Relaxed surfaces of Li2OHCl (Pnma)

Miller indices refer to the conventional cell with roughly a = 9.5 Å, b = 5.6 Å, c = 5.8 Å. A slab's termination, or an adsorbate's site, needn't be the most stable one. Unless it was free, the lattice is the bulk crystal's, which may come from another functional.

A (211) slab (16 Cl, 16 H, 32 Li and 16 O atoms), relaxed in r2SCAN:
80
Lattice="7.8253 0 0 -0.3793 12.3915 0 0 0 25.1429" pbc="T T F"
Li 7.745 2.349 7.216
Cl 5.5 3.15 7.211
Li 5.889 5.451 7.304
Li 0.367 8.045 7.604
O 7.401 6.42 7.707
Li 6.148 11.533 7.749
H 3.712 12.197 7.684
Cl 1.599 3.756 7.824
H 0.266 5.754 7.81
O 7.475 0.689 7.913
Cl 2.515 8.65 8.088
H 3.952 6.721 8.277
O 4.386 11.994 8.338
H 0.4 0.524 8.495
Li 3.787 4.293 8.54
Li 5.828 1.234 8.635
O 4.595 6.06 8.565
Cl 6.427 9.375 8.576
Li 4.126 10.152 8.936
Li 6.231 6.991 9.048
Li 1.926 3.057 10.064
Li 3.689 12.227 10.131
Cl 1.836 0.648 10.399
O 3.595 3.952 10.445
Li 4.343 5.707 10.439
Li 2.313 8.865 10.464
H -0.006 9.579 10.628
H 4.238 3.296 10.742
O 3.452 10.411 10.716
Cl 5.666 1.384 11.005
H 0.157 4.214 11.308
Cl 6.555 6.205 11.255
O 0.654 9.431 11.316
H 4.098 10.248 11.415
Li 1.797 10.962 11.533
O 0.826 3.572 11.576
Li 0.132 1.786 11.665
Cl 2.693 6.869 11.764
Li 2.484 4.477 11.919
Li 0.457 7.668 12.07
Li -0.078 9.786 13.073
Li 6.1 0.586 13.223
Cl 5.512 10.585 13.379
Li 0.627 3.277 13.478
O 7.758 1.49 13.567
Li 6.408 6.492 13.61
H 4.107 7.206 13.728
H 0.602 0.848 13.835
O 7.551 8.023 13.827
Cl 1.65 11.25 13.888
Cl 2.918 3.679 14.138
H 4.346 1.767 14.4
O 4.753 7.044 14.427
H 0.385 7.875 14.515
O 4.989 1.111 14.697
Cl 6.748 4.414 14.744
Li 5.892 8.589 14.679
Li 3.862 11.747 14.703
Li 4.516 5.227 15.011
Li 6.658 2.006 15.079
Li 1.973 10.463 16.095
Li 4.079 7.302 16.207
Li 2.756 3.829 16.508
Li 4.797 0.77 16.602
H 0.359 4.539 16.648
Cl 1.777 8.08 16.567
O 3.61 11.394 16.578
O 3.819 5.46 16.805
H 4.252 10.733 16.866
Cl 5.69 8.804 17.055
O 1.109 4.374 17.23
Cl 6.984 1.307 17.319
H 0.114 11.7 17.332
Li 2.057 5.921 17.394
O 0.803 11.034 17.436
H 4.493 5.258 17.459
Li 0.012 9.409 17.539
Li 2.316 12.003 17.839
Cl 3.083 1.912 17.932
Li 0.839 2.714 17.927

A (101) slab (12 Cl, 12 H, 24 Li and 12 O atoms), relaxed in r2SCAN:
60
Lattice="5.3975 0 0 0 11.1606 0 0 0 27.8414" pbc="T T F"
Cl 4.048 10.801 7.161
H 1.349 8.173 7.382
H 4.048 1.621 8.069
Cl 4.048 5.665 8.085
O 1.349 8.328 8.332
Li 2.797 3.737 8.385
Li 5.299 3.737 8.385
O 4.048 2.393 8.667
Li 2.728 9.694 8.663
Li 5.368 9.694 8.663
Li 0.004 7.341 9.267
Li 2.695 7.341 9.267
O 1.349 3.329 9.496
O 4.048 8.615 9.636
Cl 1.349 0.023 10.034
Li 0.007 1.96 9.97
Li 2.691 1.96 9.97
H 1.349 4.043 10.151
H 4.048 8.821 10.578
Cl 1.349 6.295 10.997
Cl 4.048 2.321 11.924
H 1.349 11.019 12.34
H 4.048 4.495 12.9
Li 2.701 6.537 13.002
Li 5.395 6.537 13.002
Cl 4.048 8.527 13.02
O 1.349 0.033 13.291
O 4.048 5.255 13.495
Li 0.001 1.349 13.674
Li 2.697 1.349 13.674
Li 2.7 10.156 14.167
Li 5.396 10.156 14.167
O 1.349 6.25 14.346
O 4.048 0.312 14.551
Cl 1.349 2.978 14.822
Li 0.002 4.969 14.839
Li 2.697 4.969 14.839
H 1.349 7.011 14.941
H 4.048 0.486 15.501
Cl 1.349 9.184 15.917
Cl 4.048 5.21 16.844
H 1.349 2.684 17.263
H 4.048 7.463 17.691
Cl 4.048 0.322 17.807
Li 2.706 9.546 17.872
Li 5.39 9.546 17.872
O 1.349 2.891 18.205
O 4.048 8.176 18.346
Li 2.703 4.164 18.574
Li 5.394 4.164 18.574
Li 0.029 1.812 19.178
Li 2.67 1.812 19.178
O 1.349 9.112 19.175
O 4.048 3.178 19.51
Li 0.098 7.768 19.456
Li 2.6 7.768 19.456
Cl 1.349 5.84 19.757
H 1.349 9.884 19.772
H 4.048 3.332 20.459
Cl 1.349 0.704 20.681

A (210) slab (12 Cl, 12 H, 24 Li and 12 O atoms), relaxed in r2SCAN:
60
Lattice="5.6658 0 0 0 14.4565 0 0 0 23.1226" pbc="T T F"
Li 2.634 5.986 7.196
Li 0.199 13.214 7.196
Cl 5.015 0.883 7.309
Li 3.408 2.569 7.25
Cl 3.484 8.111 7.309
Li 5.09 9.797 7.25
O 3.506 4.401 7.394
O 4.993 11.629 7.394
H 4.436 4.632 7.492
H 4.063 11.86 7.492
H 1.355 1.839 8.43
H 1.478 9.067 8.43
Cl 0.713 5.574 8.533
Cl 2.12 12.803 8.533
O 2.248 2.081 8.706
O 0.585 9.309 8.706
Li 3.257 0.438 8.887
Li 2.472 3.988 8.909
Li 5.242 7.666 8.887
Li 0.361 11.216 8.909
Li 2.489 1.932 10.607
Li 0.344 9.16 10.607
Li 5.306 5.635 10.705
Li 3.193 12.863 10.705
O 3.481 0.299 10.805
O 5.018 7.528 10.805
H 4.388 0.515 11.055
Cl 3.492 4.079 11.061
H 4.11 7.744 11.055
Cl 5.007 11.307 11.061
Cl 0.659 1.484 12.062
H 1.556 5.048 12.067
Cl 2.174 8.712 12.062
H 1.277 12.276 12.067
O 0.648 5.264 12.317
O 2.185 12.492 12.317
Li 0.36 7.156 12.418
Li 2.473 14.385 12.418
Li 5.322 3.631 12.516
Li 3.177 10.859 12.516
Li 5.305 1.575 14.214
Li 0.424 5.125 14.235
Li 3.194 8.803 14.214
Li 2.409 12.353 14.235
O 5.081 3.482 14.416
O 3.418 10.71 14.416
Cl 4.953 7.217 14.589
Cl 3.546 14.445 14.589
H 4.188 3.724 14.693
H 4.311 10.952 14.693
H 1.603 0.931 15.63
H 1.23 8.159 15.63
O 0.673 1.162 15.728
O 2.16 8.39 15.728
Cl 2.182 4.68 15.814
Cl 0.651 11.909 15.814
Li 0.576 2.994 15.872
Li 3.032 6.805 15.926
Li 2.257 10.222 15.872
Li 5.467 14.034 15.926

A (001) slab (8 Cl, 8 H, 16 Li and 8 O atoms), relaxed in r2SCAN:
40
Lattice="5.3975 0 0 0 9.6155 0 0 0 25.6332" pbc="T T F"
H 4.048 9.075 7.087
Cl 1.349 6.708 7.958
O 4.048 9.376 7.999
Li 2.798 1.048 8.557
Li 5.298 1.048 8.557
Li 0.031 8.278 8.906
Li 2.667 8.278 8.906
Cl 4.048 2.865 9.201
O 1.349 0.13 9.253
H 1.349 5.457 9.873
H 1.349 0.385 10.187
O 1.349 5.098 10.777
Cl 4.048 7.781 10.823
Li 0.006 3.763 11.011
Li 2.693 3.763 11.011
Li 0.001 6.035 11.774
Li 2.698 6.035 11.774
Cl 1.349 2.004 11.997
O 4.048 4.688 12.006
H 4.048 9.149 12.726
H 4.048 4.341 12.907
Cl 1.349 6.812 13.636
O 4.048 9.496 13.627
Li 0.001 1.227 13.859
Li 2.698 1.227 13.859
Li 0.006 8.571 14.622
Li 2.693 8.571 14.622
Cl 4.048 2.973 14.81
O 1.349 0.29 14.856
H 1.349 5.192 15.447
H 1.349 0.649 15.76
O 1.349 4.938 16.38
Cl 4.048 7.673 16.432
Li 0.031 3.47 16.728
Li 2.667 3.47 16.728
Li 2.798 5.856 17.076
Li 5.298 5.856 17.076
O 4.048 4.568 17.635
Cl 1.349 1.9 17.675
H 4.048 4.268 18.547
